Relaxed structures from a DFT study of NH adsorbed on hydroxylated anatase TiO2(001), with 4.7 terminal OH per nm²

They can include metastable forms and reference structures, such as a clean host or a free molecule. Learned potentials proposed many of the starting structures, and made any amorphous part.

A slab (H13NO78Ti36), relaxed in r2SCAN+rVV10 with the first 63 atoms held:
128
Lattice="11.3252 0 0 0 11.3252 0 0 0 29" pbc="T T F"
H 8.209 0.358 5
H 1.219 0.565 5.51
H 5.074 3.08 5.616
O 7.602 0.597 5.709
H 11.316 2.146 5.725
O 0.296 0.587 5.818
O 3.492 0.589 5.821
H 3.692 1.567 5.768
H 7.426 2.144 5.76
O 11.254 3.138 5.788
O 4.137 3.077 5.883
O 7.269 3.125 5.881
O 0.017 5.879 6.621
O 3.733 5.895 6.627
O 7.56 5.909 6.598
O 11.28 9.149 6.622
O 3.805 9.166 6.598
O 7.571 9.197 6.658
Ti 11.31 4.165 7.205
Ti 3.755 10.856 7.22
Ti 7.536 10.867 7.233
Ti 3.772 4.221 7.28
Ti 7.527 4.213 7.252
Ti 11.322 10.812 7.269
Ti -0.001 7.499 7.414
Ti 3.772 7.538 7.405
Ti 7.549 7.511 7.417
O 9.453 11.131 7.65
O 5.666 11.151 7.643
O 1.909 3.917 7.657
O 9.411 4.004 7.693
O 5.644 4.198 7.778
O 5.663 7.532 7.775
O 9.434 7.519 7.785
O 1.884 7.566 7.78
O 1.871 10.9 7.752
O 3.765 3.738 9.233
O 7.541 3.722 9.218
O 11.323 3.737 9.187
O 7.551 11.246 9.197
O 11.315 11.25 9.237
O 3.781 11.277 9.204
O 3.774 7.502 9.328
O 7.546 7.479 9.333
O 11.324 7.494 9.337
Ti 1.874 3.714 9.639
Ti 9.431 3.734 9.633
Ti 5.655 11.305 9.639
Ti 9.438 11.298 9.65
Ti 5.659 3.75 9.663
Ti 1.887 7.501 9.727
Ti 5.658 7.518 9.728
Ti 9.437 7.51 9.728
Ti 1.89 11.271 9.658
O 1.877 1.839 10.058
O 5.665 1.846 10.059
O 9.434 1.844 10.06
O 1.883 5.615 10.093
O 5.657 5.631 10.125
O 9.435 5.617 10.103
O 1.894 9.389 10.119
O 5.66 9.404 10.093
O 9.427 9.398 10.096
O 5.651 11.306 11.626
O 9.43 11.28 11.601
O 1.891 3.728 11.67
O 5.657 3.736 11.694
O 9.427 3.727 11.683
O 1.873 7.503 11.69
O 5.659 7.527 11.697
O 9.429 7.509 11.691
O 1.881 11.294 11.654
Ti 1.872 9.41 12.037
Ti 5.648 9.425 12.026
Ti 9.42 9.401 12.027
Ti 9.43 1.829 12.072
Ti 1.889 1.856 12.103
Ti 5.667 1.853 12.114
Ti 1.883 5.599 12.114
Ti 5.667 5.605 12.129
Ti 9.429 5.58 12.117
O 3.759 9.443 12.418
O 11.308 9.43 12.429
O 7.538 9.461 12.419
O -0.001 1.846 12.505
O 7.552 1.863 12.52
O 3.774 5.669 12.539
O 3.769 1.844 12.56
O 0 5.636 12.552
O 7.542 5.678 12.578
O 9.449 1.331 13.942
O 1.874 9.346 13.983
O 5.64 9.437 13.966
O 9.419 9.362 13.986
O 1.85 1.649 14.077
O 5.686 1.588 14.056
O 5.646 5.739 14.116
O 9.434 5.729 14.075
O 1.898 5.773 14.094
Ti 3.76 9.422 14.333
Ti 7.529 9.414 14.338
Ti 11.308 9.358 14.342
Ti 11.315 1.336 14.454
Ti 3.778 1.426 14.531
Ti 7.574 1.361 14.496
Ti 0.012 6.01 14.538
Ti 3.795 6.064 14.51
Ti 7.582 6.055 14.569
O 3.782 7.739 15.088
O 7.433 7.745 15.081
O 11.305 7.702 15.118
O 0.031 10.993 15.129
O 3.733 11.041 15.132
O 7.527 11.002 15.18
O 7.908 2.454 15.839
O 10.915 2.466 15.849
O 3.813 2.482 15.928
H 7.603 3.439 16.021
H 3.824 3.474 16.031
H 11.247 4.016 16.025
O 11.245 5.013 16.031
H 9.962 2.429 16.067
N 7.288 4.884 16.135
O 3.751 5.051 16.077
H 9.227 5.167 16.466
O 8.408 5.699 16.56
H 3.002 5.23 16.66
H 6.527 5.138 16.764

A slab (H13NO78Ti36), relaxed in r2SCAN+rVV10 with the first 63 atoms held:
128
Lattice="11.3252 0 0 0 11.3252 0 0 0 29" pbc="T T F"
H 8.209 0.358 5
H 1.219 0.565 5.51
H 5.074 3.08 5.616
O 7.602 0.597 5.709
H 11.316 2.146 5.725
O 0.296 0.587 5.818
O 3.492 0.589 5.821
H 3.692 1.567 5.768
H 7.426 2.144 5.76
O 11.254 3.138 5.788
O 4.137 3.077 5.883
O 7.269 3.125 5.881
O 0.017 5.879 6.621
O 3.733 5.895 6.627
O 7.56 5.909 6.598
O 11.28 9.149 6.622
O 3.805 9.166 6.598
O 7.571 9.197 6.658
Ti 11.31 4.165 7.205
Ti 3.755 10.856 7.22
Ti 7.536 10.867 7.233
Ti 3.772 4.221 7.28
Ti 7.527 4.213 7.252
Ti 11.322 10.812 7.269
Ti -0.001 7.499 7.414
Ti 3.772 7.538 7.405
Ti 7.549 7.511 7.417
O 9.453 11.131 7.65
O 5.666 11.151 7.643
O 1.909 3.917 7.657
O 9.411 4.004 7.693
O 5.644 4.198 7.778
O 5.663 7.532 7.775
O 9.434 7.519 7.785
O 1.884 7.566 7.78
O 1.871 10.9 7.752
O 3.765 3.738 9.233
O 7.541 3.722 9.218
O 11.323 3.737 9.187
O 7.551 11.246 9.197
O 11.315 11.25 9.237
O 3.781 11.277 9.204
O 3.774 7.502 9.328
O 7.546 7.479 9.333
O 11.324 7.494 9.337
Ti 1.874 3.714 9.639
Ti 9.431 3.734 9.633
Ti 5.655 11.305 9.639
Ti 9.438 11.298 9.65
Ti 5.659 3.75 9.663
Ti 1.887 7.501 9.727
Ti 5.658 7.518 9.728
Ti 9.437 7.51 9.728
Ti 1.89 11.271 9.658
O 1.877 1.839 10.058
O 5.665 1.846 10.059
O 9.434 1.844 10.06
O 1.883 5.615 10.093
O 5.657 5.631 10.125
O 9.435 5.617 10.103
O 1.894 9.389 10.119
O 5.66 9.404 10.093
O 9.427 9.398 10.096
O 9.421 3.702 11.616
O 5.631 11.293 11.602
O 9.446 11.293 11.637
O 1.833 3.731 11.675
O 5.675 3.729 11.694
O 1.972 7.524 11.665
O 5.677 7.518 11.708
O 9.345 7.513 11.684
O 1.863 11.298 11.655
Ti 1.877 9.413 12.04
Ti 5.65 9.415 12.033
Ti 9.422 9.379 12.029
Ti 5.639 1.826 12.075
Ti 1.865 1.859 12.105
Ti 9.424 1.85 12.082
Ti 1.853 5.623 12.064
Ti 5.65 5.587 12.114
Ti 9.452 5.558 12.158
O 11.314 9.328 12.43
O 3.769 9.436 12.436
O 7.533 9.459 12.435
O 7.541 1.811 12.501
O 3.747 1.858 12.522
O 3.793 5.62 12.538
O 0.016 5.81 12.46
O 11.299 1.812 12.555
O 7.54 5.618 12.68
O 5.652 1.446 13.966
O 1.902 5.978 13.987
O 9.422 9.401 13.99
O 1.875 9.491 13.985
O 5.648 9.524 13.983
O 1.869 1.727 14.088
O 9.393 1.761 14.098
N 9.836 4.807 14.096
O 5.587 5.804 14.163
O 9.44 6.202 14.196
Ti 11.314 9.393 14.353
Ti 3.762 9.481 14.353
Ti 7.537 9.476 14.352
Ti 7.526 1.438 14.464
Ti 3.771 1.457 14.506
Ti 11.307 1.461 14.525
Ti 3.741 6.129 14.505
Ti 0.114 6.052 14.583
Ti 7.387 6.167 14.592
H 9.286 4.292 14.787
O 3.77 7.816 15.104
O 7.596 11.113 15.15
O 11.273 11.121 15.088
O 0.054 7.814 15.168
O 7.433 7.864 15.181
O 3.723 11.107 15.17
O 4.078 2.567 15.863
O 7.128 2.596 15.85
O 11.275 2.543 16.032
H 3.834 3.533 15.964
H 7.451 4.118 16.024
O 3.405 5.046 15.954
O 7.656 5.097 15.969
H 6.178 2.578 16.083
O 0.48 5.126 16.084
H 0.262 4.164 16.165
H 2.463 5.057 16.227
H 11.023 2.155 16.877

A slab (H13NO78Ti36), relaxed in r2SCAN+rVV10 with the first 63 atoms held:
128
Lattice="11.3252 0 0 0 11.3252 0 0 0 29" pbc="T T F"
H 8.209 0.358 5
H 1.219 0.565 5.51
H 5.074 3.08 5.616
O 7.602 0.597 5.709
H 11.316 2.146 5.725
O 0.296 0.587 5.818
O 3.492 0.589 5.821
H 3.692 1.567 5.768
H 7.426 2.144 5.76
O 11.254 3.138 5.788
O 4.137 3.077 5.883
O 7.269 3.125 5.881
O 0.017 5.879 6.621
O 3.733 5.895 6.627
O 7.56 5.909 6.598
O 11.28 9.149 6.622
O 3.805 9.166 6.598
O 7.571 9.197 6.658
Ti 11.31 4.165 7.205
Ti 3.755 10.856 7.22
Ti 7.536 10.867 7.233
Ti 3.772 4.221 7.28
Ti 7.527 4.213 7.252
Ti 11.322 10.812 7.269
Ti -0.001 7.499 7.414
Ti 3.772 7.538 7.405
Ti 7.549 7.511 7.417
O 9.453 11.131 7.65
O 5.666 11.151 7.643
O 1.909 3.917 7.657
O 9.411 4.004 7.693
O 5.644 4.198 7.778
O 5.663 7.532 7.775
O 9.434 7.519 7.785
O 1.884 7.566 7.78
O 1.871 10.9 7.752
O 3.765 3.738 9.233
O 7.541 3.722 9.218
O 11.323 3.737 9.187
O 7.551 11.246 9.197
O 11.315 11.25 9.237
O 3.781 11.277 9.204
O 3.774 7.502 9.328
O 7.546 7.479 9.333
O 11.324 7.494 9.337
Ti 1.874 3.714 9.639
Ti 9.431 3.734 9.633
Ti 5.655 11.305 9.639
Ti 9.438 11.298 9.65
Ti 5.659 3.75 9.663
Ti 1.887 7.501 9.727
Ti 5.658 7.518 9.728
Ti 9.437 7.51 9.728
Ti 1.89 11.271 9.658
O 1.877 1.839 10.058
O 5.665 1.846 10.059
O 9.434 1.844 10.06
O 1.883 5.615 10.093
O 5.657 5.631 10.125
O 9.435 5.617 10.103
O 1.894 9.389 10.119
O 5.66 9.404 10.093
O 9.427 9.398 10.096
O 5.644 11.296 11.626
O 9.442 11.287 11.626
O 1.881 3.721 11.673
O 5.669 3.726 11.691
O 9.417 3.722 11.683
O 1.879 7.511 11.671
O 5.655 7.519 11.695
O 9.437 7.504 11.691
O 1.894 11.292 11.652
Ti 1.885 9.412 12.04
Ti 5.655 9.418 12.029
Ti 9.439 9.408 12.028
Ti 5.654 1.85 12.095
Ti 9.437 1.849 12.087
Ti 1.892 1.856 12.102
Ti 1.877 5.611 12.097
Ti 5.654 5.601 12.122
Ti 9.433 5.591 12.13
O -0.001 9.398 12.43
O 3.771 9.409 12.432
O 7.547 9.406 12.417
O 7.548 1.788 12.499
O 11.323 1.814 12.516
O 3.769 5.616 12.527
O 11.315 5.593 12.55
O 3.775 1.831 12.55
O 7.536 5.63 12.577
O 9.422 1.594 14.041
O 1.891 6.039 13.992
O 1.884 9.415 13.994
O 9.432 9.418 13.973
O 5.665 9.455 13.976
O 5.692 1.638 14.056
O 1.873 1.673 14.075
O 5.622 5.811 14.101
O 9.44 5.825 14.092
Ti 7.548 9.39 14.333
Ti 3.772 9.436 14.352
Ti 11.321 9.4 14.353
Ti 0.015 1.402 14.487
Ti 3.784 1.443 14.546
Ti 7.551 1.365 14.466
Ti 0.007 6.082 14.523
Ti 3.761 6.113 14.489
Ti 7.543 6.056 14.543
O 3.807 7.789 15.127
O 7.538 7.762 15.123
O 7.577 11.041 15.137
O 3.773 11.067 15.148
O 11.309 11.054 15.128
O 11.293 7.778 15.156
O 11.142 2.512 15.91
H 7.249 4.072 15.942
O 0.272 5.021 15.921
O 3.418 5.013 15.926
O 3.838 2.475 15.96
O 7.552 2.46 15.98
H 3.759 3.467 16.029
H 0.136 4.025 15.957
O 7.472 5.032 15.993
H 2.481 5.024 16.195
H 10.214 2.456 16.307
N 8.628 2.48 16.916
H 8.554 3.4 17.353
H 8.376 1.793 17.624
